Relaxed structures from a DFT study of gaseous Rh(C5Me5); name: (pentamethylcyclopentadienyl)rhodium

They can include metastable forms and fragments. An ion may have rearranged or come apart. Learned potentials proposed many of the starting structures.

The neutral form of Rh(C5Me5) (10 C, 15 H and 1 Rh atoms, triplet), relaxed in ωB97X-D3(BJ):
26
pbc="F F F"
Rh 1.579 -0.529 -0.935
C -1.579 -1.43 -1.695
C -0.65 -0.663 -0.798
C -0.081 -1.142 0.434
C -0.314 -2.495 1.044
C 0.642 -0.057 1.041
C 1.295 -0.081 2.393
C 0.521 1.092 0.184
C 1.024 2.475 0.489
C -0.278 0.718 -0.952
C -0.752 1.641 -2.038
H -1.505 -1.089 -2.738
H -2.63 -1.307 -1.38
H -1.355 -2.507 -1.681
H 0.533 -2.804 1.674
H -0.453 -3.267 0.272
H -1.217 -2.496 1.679
H 1.68 -1.083 2.637
H 2.139 0.622 2.447
H 0.58 0.2 3.187
H 0.277 3.055 1.06
H 1.243 3.036 -0.431
H 1.945 2.445 1.089
H -1.707 2.124 -1.763
H -0.023 2.441 -2.234
H -0.915 1.102 -2.983

The cation of Rh(C5Me5) (10 C, 15 H and 1 Rh atoms, charge +1, doublet), relaxed in ωB97X-D3(BJ):
26
pbc="F F F"
Rh 1.458 -0.514 -0.859
C -1.445 -1.454 -1.756
C -0.638 -0.662 -0.778
C -0.169 -1.134 0.503
C -0.417 -2.481 1.106
C 0.613 -0.071 1.044
C 1.371 -0.089 2.332
C 0.46 1.125 0.189
C 1.036 2.468 0.503
C -0.341 0.769 -0.913
C -0.81 1.647 -2.03
H -1.26 -1.131 -2.79
H -2.518 -1.303 -1.549
H -1.237 -2.53 -1.677
H 0.39 -2.773 1.792
H -0.512 -3.26 0.337
H -1.357 -2.466 1.683
H 1.631 -1.111 2.638
H 2.295 0.505 2.266
H 0.751 0.357 3.128
H 0.413 2.971 1.261
H 1.073 3.112 -0.386
H 2.052 2.387 0.916
H -1.849 1.967 -1.842
H -0.192 2.55 -2.123
H -0.798 1.12 -2.994

The anion of Rh(C5Me5) (10 C, 15 H and 1 Rh atoms, charge -1, quartet), relaxed in ωB97X-D3(BJ):
26
pbc="F F F"
Rh 1.607 -0.54 -0.953
C -1.584 -1.426 -1.692
C -0.677 -0.651 -0.778
C -0.11 -1.129 0.449
C -0.319 -2.493 1.044
C 0.611 -0.048 1.054
C 1.29 -0.082 2.394
C 0.491 1.098 0.201
C 1.022 2.474 0.492
C -0.305 0.726 -0.932
C -0.755 1.643 -2.034
H -1.487 -1.084 -2.734
H -2.649 -1.323 -1.404
H -1.339 -2.499 -1.68
H 0.544 -2.796 1.657
H -0.441 -3.256 0.259
H -1.218 -2.531 1.69
H 1.682 -1.087 2.617
H 2.144 0.612 2.426
H 0.602 0.198 3.216
H 0.298 3.086 1.064
H 1.254 3.016 -0.438
H 1.953 2.426 1.078
H -1.712 2.146 -1.791
H -0.007 2.428 -2.228
H -0.898 1.093 -2.976
